Relaxed structures: I4/mmm TiGa3(101) on Pbcn MgTe2O5(010)

5 cells of TiGa3(101) on 2 of MgTe2O5(010), with [1-3-1] along [100]; the film is strained by −0.3% and −3.3% in the plane and +1.2% along its normal. The learned potential PET-MAD placed the film on the substrate, for up to three pairs of terminations. DFT then relaxed up to 6 Å on each side of the interface, with the rest of the substrate held and the rest of the film rigid, and the same atoms of each slab alone.

The interface (60 Ga, 16 Mg, 80 O, 32 Te and 20 Ti atoms), relaxed in r2SCAN+rVV10:
208
Lattice="0 7.2171 0 -11.8787 0 0 0 0 50.4" pbc="T T F"
O -11.806 1.145 7.7
O -5.866 1.145 7.7
O -8.987 6.09 7.704
O -3.048 6.09 7.704
O -10.397 3.613 7.751
O -4.457 3.613 7.751
Mg -7.425 0.007 8.055
Mg -1.486 0.007 8.055
Te -11.842 2.694 8.717
Te -5.902 2.694 8.717
Te -8.953 4.534 8.71
Te -3.013 4.534 8.71
O -7.969 1.411 9.324
O -2.03 1.411 9.324
O -6.882 5.818 9.319
O -0.942 5.818 9.319
O -10.826 2.221 10.25
O -4.887 2.221 10.25
O -9.966 4.995 10.25
O -4.027 4.995 10.25
Te -8.934 0.961 10.866
Te -2.995 0.961 10.866
Te -11.852 6.255 10.863
Te -5.912 6.255 10.863
O -7.421 0.005 11.792
O -1.482 0.005 11.792
O -8.643 2.546 11.803
O -2.704 2.546 11.803
O -6.207 4.669 11.799
O -0.268 4.669 11.799
Mg -10.395 3.606 11.857
Mg -4.455 3.606 11.857
O -10.394 0 13.143
O -4.455 0 13.143
Mg -7.424 3.609 13.09
Mg -1.485 3.609 13.09
O -11.584 2.534 13.19
O -5.644 2.534 13.19
O -9.204 4.683 13.19
O -3.265 4.683 13.19
Te -11.844 0.96 14.133
Te -5.905 0.96 14.133
Te -8.944 6.257 14.133
Te -3.004 6.257 14.133
O -7.819 2.232 14.658
O -1.88 2.232 14.658
O -7.029 4.985 14.658
O -1.09 4.985 14.658
O -10.789 1.376 15.62
O -4.85 1.376 15.62
O -9.999 5.841 15.62
O -4.059 5.841 15.62
Te -8.874 2.648 16.145
Te -2.935 2.648 16.145
Te -5.974 4.569 16.145
Te -0.035 4.569 16.145
O -8.614 1.075 17.088
O -2.674 1.075 17.088
O -7.424 3.609 17.135
O -1.485 3.609 17.135
O -6.235 6.142 17.088
O -0.295 6.142 17.088
Mg -10.394 0 17.188
Mg -4.455 0 17.188
Mg -7.424 0 18.383
Mg -1.485 0 18.383
O -10.394 3.609 18.436
O -4.455 3.609 18.436
O -11.584 1.075 18.483
O -5.644 1.075 18.483
O -9.204 6.142 18.483
O -3.265 6.142 18.483
Te -11.844 2.648 19.426
Te -5.905 2.648 19.426
Te -8.944 4.569 19.426
Te -3.004 4.569 19.426
O -7.819 1.376 19.951
O -1.88 1.376 19.951
O -7.029 5.841 19.951
O -1.09 5.841 19.951
O -10.789 2.232 20.913
O -4.85 2.232 20.913
O -9.999 4.985 20.913
O -4.059 4.985 20.913
Te -8.874 0.96 21.438
Te -2.935 0.96 21.438
Te -5.974 6.257 21.438
Te -0.035 6.257 21.438
O -7.424 0 22.428
O -1.485 0 22.428
O -8.614 2.534 22.381
O -2.674 2.534 22.381
O -6.235 4.683 22.381
O -0.295 4.683 22.381
Mg -10.394 3.609 22.481
Mg -4.455 3.609 22.481
O -10.226 0.072 23.709
O -11.608 2.502 23.674
Mg -1.519 3.542 23.671
Mg -7.39 3.575 23.69
O -3.317 4.668 23.738
O -5.619 2.558 23.809
O -4.296 0.031 23.859
O -9.139 4.672 23.885
Te -5.786 0.923 24.692
Te -0.006 0.981 24.683
Te -8.818 6.353 24.662
Te -2.888 6.021 24.915
O -1.786 1.966 25.215
O -8.035 2.351 25.25
O -1.494 4.575 25.539
O -6.766 5.024 25.566
O -10.82 1.56 26.158
O -5.031 1.393 26.316
O -9.714 6.068 26.268
O -4.1 5.791 26.375
Te -9.195 3.094 26.47
Te -1.935 3.06 26.878
Te -5.847 4.35 27.033
Mg -10.168 0.235 27.531
Mg -4.592 0.078 27.668
O -8.893 1.714 27.804
O -7.656 3.784 27.782
Te -0.138 5.01 28.259
O -5.784 5.792 28.392
O -4.234 1.516 28.955
O -11.203 0.59 29.131
Ti -8.061 2.541 29.346
Ga -0.898 1.584 29.434
Ga -2.445 6.088 29.383
Ga -5.502 2.704 29.77
Ga -10.217 3.992 29.937
O -2.775 4.241 29.853
Ga -7.993 7.047 29.883
Ti -5.841 5.412 30.377
Ti -3.414 1.033 30.523
Ti -10.632 6.858 30.623
Ti -1.106 3.968 30.725
Ga -8.473 5.16 31.398
Ga -6.177 0.852 31.462
Ga -3.878 3.73 31.455
Ga -10.992 2.221 31.593
Ga -1.341 6.63 31.64
Ga -4.081 6.327 32.221
Ga -8.818 0.801 32.256
Ga -6.68 3.49 32.257
Ga -1.751 2.035 32.392
Ga -11.131 4.915 32.39
Ga -11.485 0.356 33.304
Ga -4.409 1.784 33.267
Ga -9.156 3.244 33.34
Ga -2.022 4.696 33.282
Ga -6.744 6.18 33.252
Ti -4.736 4.469 34.042
Ti -2.357 0.135 34.108
Ti -7.076 1.599 34.116
Ti -11.843 3.038 34.132
Ti -9.406 5.943 34.076
Ga -9.782 1.345 35.028
Ga -2.663 2.81 35.004
Ga -7.385 4.25 35.009
Ga -0.284 5.683 35.011
Ga -5.03 7.126 34.996
Ga -0.589 1.134 35.867
Ga -5.34 2.578 35.867
Ga -10.092 4.021 35.867
Ga -2.964 5.465 35.867
Ga -7.716 6.908 35.867
Ga -3.274 0.91 36.747
Ga -8.025 2.353 36.747
Ga -0.898 3.797 36.747
Ga -5.649 5.24 36.747
Ga -10.401 6.684 36.747
Ti -5.969 0.683 37.612
Ti -10.72 2.126 37.612
Ti -3.593 3.57 37.612
Ti -8.345 5.013 37.612
Ti -1.217 6.457 37.612
Ga -8.655 0.452 38.467
Ga -1.528 1.896 38.467
Ga -6.279 3.339 38.467
Ga -11.031 4.783 38.467
Ga -3.903 6.226 38.467
Ga -11.335 0.215 39.351
Ga -4.208 1.659 39.351
Ga -8.959 3.102 39.351
Ga -1.832 4.546 39.351
Ga -6.583 5.989 39.351
Ga -6.879 1.422 40.157
Ga -11.63 2.866 40.157
Ga -4.503 4.309 40.157
Ga -9.254 5.753 40.157
Ga -2.127 7.196 40.157
Ti -9.567 1.19 41.114
Ti -2.44 2.634 41.114
Ti -7.191 4.077 41.114
Ti -0.064 5.52 41.114
Ti -4.816 6.964 41.114
Ga -0.246 0.849 42.026
Ga -4.998 2.292 42.026
Ga -9.749 3.736 42.026
Ga -2.622 5.179 42.026
Ga -7.374 6.623 42.026
Ga -2.648 0.396 42.683
Ga -7.4 1.84 42.683
Ga -0.272 3.283 42.683
Ga -5.024 4.726 42.683
Ga -9.775 6.17 42.683

The strained slab of I4/mmm TiGa3(101) alone (60 Ga and 20 Ti atoms), relaxed in r2SCAN+rVV10:
80
Lattice="0 7.2171 0 -11.8787 0 0 0 0 25.92" pbc="T T F"
Ga -0.433 0.994 6.516
Ga -5.184 2.437 6.516
Ga -9.936 3.881 6.516
Ga -2.81 5.325 6.516
Ga -7.559 6.768 6.516
Ti -3.013 0.702 7.343
Ti -7.765 2.145 7.344
Ti -0.638 3.588 7.343
Ti -5.39 5.032 7.343
Ti -10.14 6.476 7.343
Ga -5.695 0.438 8.085
Ga -10.447 1.882 8.085
Ga -3.319 3.325 8.084
Ga -8.071 4.768 8.085
Ga -0.944 6.211 8.083
Ga -8.349 0.206 9.06
Ga -1.221 1.649 9.06
Ga -5.973 3.092 9.06
Ga -10.725 4.536 9.06
Ga -3.597 5.979 9.06
Ga -11.081 0.009 9.948
Ga -3.954 1.453 9.948
Ga -8.706 2.896 9.948
Ga -1.578 4.339 9.948
Ga -6.33 5.783 9.948
Ti -6.656 1.239 10.836
Ti -11.408 2.682 10.836
Ti -4.28 4.126 10.836
Ti -9.032 5.569 10.836
Ti -1.905 7.013 10.836
Ga -9.361 1.023 11.697
Ga -2.234 2.466 11.697
Ga -6.986 3.91 11.697
Ga -11.737 5.353 11.697
Ga -4.61 6.797 11.697
Ga -0.161 0.785 12.581
Ga -4.912 2.228 12.581
Ga -9.664 3.671 12.581
Ga -2.537 5.115 12.581
Ga -7.288 6.558 12.581
Ga -2.846 0.56 13.461
Ga -7.598 2.004 13.461
Ga -0.47 3.447 13.461
Ga -5.222 4.89 13.461
Ga -9.973 6.334 13.461
Ti -5.541 0.333 14.326
Ti -10.293 1.776 14.326
Ti -3.165 3.22 14.326
Ti -7.917 4.663 14.326
Ti -0.789 6.107 14.326
Ga -8.227 0.102 15.181
Ga -1.1 1.546 15.181
Ga -5.851 2.989 15.181
Ga -10.603 4.433 15.181
Ga -3.476 5.876 15.181
Ga -3.78 1.309 16.065
Ga -8.532 2.752 16.065
Ga -1.404 4.196 16.065
Ga -6.156 5.639 16.065
Ga -10.907 7.083 16.065
Ga -6.451 1.073 16.871
Ga -11.202 2.516 16.871
Ga -4.075 3.959 16.871
Ga -8.827 5.403 16.871
Ga -1.699 6.846 16.871
Ti -9.139 0.84 17.828
Ti -2.012 2.284 17.828
Ti -6.764 3.727 17.828
Ti -11.515 5.171 17.828
Ti -4.388 6.614 17.828
Ga -11.697 0.499 18.74
Ga -4.57 1.942 18.74
Ga -9.322 3.386 18.74
Ga -2.195 4.829 18.74
Ga -6.946 6.273 18.74
Ga -2.22 0.046 19.397
Ga -6.972 1.49 19.397
Ga -11.723 2.933 19.397
Ga -4.596 4.377 19.397
Ga -9.348 5.82 19.397

The interface (60 Ga, 16 Mg, 80 O, 32 Te and 20 Ti atoms), relaxed in r2SCAN+rVV10:
208
Lattice="0 7.2171 0 -11.8787 0 0 0 0 48" pbc="T T F"
O -11.806 1.145 6.566
O -5.866 1.145 6.566
O -10.397 3.613 6.617
O -4.457 3.613 6.617
O -8.987 6.09 6.571
O -3.048 6.09 6.571
Mg -7.425 0.007 6.922
Mg -1.486 0.007 6.922
Te -11.842 2.694 7.584
Te -5.902 2.694 7.584
Te -8.953 4.534 7.577
Te -3.013 4.534 7.577
O -7.969 1.411 8.191
O -2.03 1.411 8.191
O -6.882 5.818 8.186
O -0.942 5.818 8.186
O -10.826 2.221 9.117
O -4.887 2.221 9.117
O -9.966 4.995 9.117
O -4.027 4.995 9.117
Te -8.934 0.961 9.732
Te -2.995 0.961 9.732
Te -11.852 6.255 9.73
Te -5.912 6.255 9.73
O -7.421 0.005 10.659
O -1.482 0.005 10.659
O -8.643 2.546 10.67
O -2.704 2.546 10.67
Mg -10.395 3.606 10.724
Mg -4.455 3.606 10.724
O -6.207 4.669 10.666
O -0.268 4.669 10.666
O -10.394 0 12.01
O -4.455 0 12.01
Mg -7.424 3.609 11.957
Mg -1.485 3.609 11.957
O -11.584 2.534 12.057
O -5.644 2.534 12.057
O -9.204 4.683 12.057
O -3.265 4.683 12.057
Te -11.844 0.96 13
Te -5.905 0.96 13
Te -8.944 6.257 13
Te -3.004 6.257 13
O -7.819 2.232 13.525
O -1.88 2.232 13.525
O -7.029 4.985 13.525
O -1.09 4.985 13.525
O -10.789 1.376 14.487
O -4.85 1.376 14.487
O -9.999 5.841 14.487
O -4.059 5.841 14.487
Te -8.874 2.648 15.012
Te -2.935 2.648 15.012
Te -5.974 4.569 15.012
Te -0.035 4.569 15.012
O -8.614 1.075 15.955
O -2.674 1.075 15.955
O -7.424 3.609 16.001
O -1.485 3.609 16.001
O -6.235 6.142 15.955
O -0.295 6.142 15.955
Mg -10.394 0 16.054
Mg -4.455 0 16.054
Mg -7.424 0 17.25
Mg -1.485 0 17.25
O -10.394 3.609 17.303
O -4.455 3.609 17.303
O -11.584 1.075 17.35
O -5.644 1.075 17.35
O -9.204 6.142 17.35
O -3.265 6.142 17.35
Te -11.844 2.648 18.293
Te -5.905 2.648 18.293
Te -8.944 4.569 18.293
Te -3.004 4.569 18.293
O -7.819 1.376 18.818
O -1.88 1.376 18.818
O -7.029 5.841 18.818
O -1.09 5.841 18.818
O -10.789 2.232 19.78
O -4.85 2.232 19.78
O -9.999 4.985 19.78
O -4.059 4.985 19.78
Te -8.874 0.96 20.305
Te -2.935 0.96 20.305
Te -5.974 6.257 20.305
Te -0.035 6.257 20.305
O -8.614 2.534 21.248
O -2.674 2.534 21.248
O -6.235 4.683 21.248
O -0.295 4.683 21.248
O -7.424 0 21.295
O -1.485 0 21.295
Mg -10.394 3.609 21.348
Mg -4.455 3.609 21.348
O -4.408 0.005 22.529
Mg -7.416 3.62 22.542
Mg -1.494 3.614 22.548
O -5.636 2.542 22.575
O -9.189 4.699 22.596
O -3.274 4.642 22.715
O -10.437 7.201 22.705
O -11.587 2.536 22.751
Te -3.091 6.313 23.522
Te -0.031 0.907 23.602
Te -8.889 6.214 23.613
Te -6.092 1.11 23.655
O -2.081 2.233 24.102
O -7.108 5.021 24.127
O -0.884 4.966 24.086
O -7.575 2.266 24.192
O -4.961 1.547 25.131
O -9.9 5.671 25.116
O -4.106 5.928 25.084
O -11.061 1.257 25.247
Te -11.824 4.323 25.525
Te -3.064 2.823 25.559
Te -6.085 4.621 25.684
Te -8.964 2.616 25.874
O -8.542 0.772 26.331
Mg -4.557 0.092 26.418
O -6.401 6.37 26.429
O -1.496 3.584 26.466
Mg -10.367 7.075 26.456
O -2.887 1.24 26.647
O -7.51 3.703 26.674
O -0.098 5.872 26.668
Ga -7.49 7.159 27.948
Ga -9.92 2.708 28.432
Ga -2.49 1.326 28.549
Ga -4.764 4.387 28.503
Ga -0.404 5.586 28.54
Ga -0.052 0.939 29.265
Ga -7.218 2.271 29.279
Ga -2.436 3.805 29.278
Ga -9.7 5.222 29.271
Ga -4.967 6.795 29.303
Ti -9.32 0.565 30.075
Ti -4.623 2.1 30.14
Ti -6.988 4.971 30.12
Ti -11.78 3.53 30.208
Ti -2.268 6.432 30.207
Ga -6.704 0.387 31.039
Ga -9.043 3.273 30.953
Ga -1.911 1.841 31.136
Ga -4.312 4.734 31.057
Ga -11.433 6.189 31.079
Ga -4.046 0.18 31.885
Ga -11.089 1.606 31.879
Ga -6.373 3.067 31.886
Ga -1.641 4.503 31.91
Ga -8.742 5.939 31.864
Ga -8.429 1.391 32.773
Ga -3.696 2.833 32.793
Ga -10.796 4.27 32.78
Ga -6.073 5.724 32.779
Ga -1.302 7.164 32.808
Ti -8.106 4.064 33.639
Ti -3.357 5.515 33.636
Ti -10.463 6.943 33.646
Ti -5.736 1.183 33.657
Ti -0.96 2.621 33.655
Ga -3.027 0.954 34.523
Ga -10.154 2.397 34.523
Ga -5.403 3.84 34.523
Ga -0.651 5.284 34.523
Ga -7.778 6.727 34.523
Ga -0.337 0.727 35.402
Ga -7.464 2.17 35.402
Ga -2.712 3.613 35.402
Ga -9.84 5.057 35.402
Ga -5.088 6.5 35.402
Ga -9.53 0.502 36.282
Ga -4.779 1.946 36.282
Ga -0.027 3.389 36.282
Ga -7.154 4.832 36.282
Ga -2.403 6.276 36.282
Ti -6.848 0.263 37.117
Ti -2.096 1.706 37.117
Ti -9.224 3.15 37.117
Ti -4.472 4.593 37.117
Ti -11.599 6.037 37.117
Ga -4.151 0.038 38.025
Ga -11.278 1.482 38.025
Ga -6.526 2.925 38.025
Ga -1.775 4.369 38.025
Ga -8.902 5.812 38.025
Ga -8.554 1.284 38.877
Ga -3.802 2.727 38.877
Ga -10.929 4.171 38.877
Ga -6.178 5.614 38.877
Ga -1.427 7.058 38.877
Ga -5.882 1.05 39.838
Ga -1.131 2.494 39.838
Ga -8.258 3.937 39.838
Ga -3.506 5.381 39.838
Ga -10.633 6.824 39.838
Ti -3.22 0.794 40.591
Ti -10.348 2.237 40.591
Ti -5.596 3.681 40.591
Ti -0.845 5.124 40.591
Ti -7.972 6.568 40.591
Ga -0.612 0.509 41.455
Ga -7.739 1.953 41.455
Ga -2.987 3.396 41.455
Ga -10.114 4.84 41.455
Ga -5.363 6.283 41.455

The strained slab of I4/mmm TiGa3(101) alone (60 Ga and 20 Ti atoms), relaxed in r2SCAN+rVV10:
80
Lattice="0 7.2171 0 -11.8787 0 0 0 0 25.92" pbc="T T F"
Ga -7.203 0.305 6.502
Ga -2.448 1.752 6.503
Ga -9.572 3.197 6.505
Ga -4.822 4.639 6.504
Ga -0.074 6.08 6.503
Ga -0.07 1.282 7.149
Ga -7.195 2.724 7.148
Ga -2.444 4.17 7.148
Ga -9.573 5.615 7.148
Ga -4.823 7.058 7.149
Ti -9.409 0.936 8.069
Ti -4.656 2.379 8.07
Ti -11.783 3.821 8.069
Ti -7.033 5.264 8.068
Ti -2.282 6.709 8.069
Ga -6.717 0.703 9.03
Ga -1.965 2.147 9.031
Ga -9.092 3.59 9.032
Ga -4.34 5.033 9.032
Ga -11.468 6.476 9.031
Ga -4.036 0.476 9.826
Ga -11.163 1.92 9.827
Ga -6.412 3.363 9.826
Ga -1.66 4.807 9.826
Ga -8.787 6.25 9.826
Ga -1.368 0.228 10.711
Ga -8.495 1.671 10.711
Ga -3.744 3.115 10.711
Ga -10.871 4.558 10.711
Ga -6.12 6.002 10.711
Ti -10.541 0.014 11.585
Ti -5.789 1.457 11.585
Ti -1.038 2.9 11.585
Ti -8.165 4.344 11.585
Ti -3.413 5.787 11.585
Ga -3.098 1.228 12.457
Ga -10.225 2.671 12.457
Ga -5.474 4.115 12.457
Ga -0.722 5.558 12.457
Ga -7.85 7.002 12.457
Ga -0.408 1.001 13.336
Ga -7.535 2.444 13.336
Ga -2.784 3.888 13.336
Ga -9.911 5.331 13.336
Ga -5.159 6.775 13.336
Ga -9.601 0.776 14.216
Ga -4.85 2.22 14.216
Ga -0.098 3.663 14.216
Ga -7.226 5.107 14.216
Ga -2.474 6.55 14.216
Ti -6.919 0.537 15.051
Ti -2.168 1.981 15.051
Ti -9.295 3.424 15.051
Ti -4.543 4.868 15.051
Ti -11.671 6.311 15.051
Ga -4.222 0.313 15.959
Ga -11.349 1.756 15.959
Ga -6.598 3.2 15.959
Ga -1.846 4.643 15.959
Ga -8.973 6.087 15.959
Ga -1.498 0.115 16.811
Ga -8.625 1.558 16.811
Ga -3.873 3.002 16.811
Ga -11.001 4.445 16.811
Ga -6.249 5.889 16.811
Ga -5.953 1.325 17.772
Ga -1.202 2.768 17.772
Ga -8.329 4.212 17.772
Ga -3.578 5.655 17.772
Ga -10.705 7.098 17.772
Ti -3.292 1.068 18.525
Ti -10.419 2.512 18.525
Ti -5.667 3.955 18.525
Ti -0.916 5.399 18.525
Ti -8.043 6.842 18.525
Ga -0.683 0.784 19.389
Ga -7.81 2.227 19.389
Ga -3.058 3.671 19.389
Ga -10.186 5.114 19.389
Ga -5.434 6.558 19.389
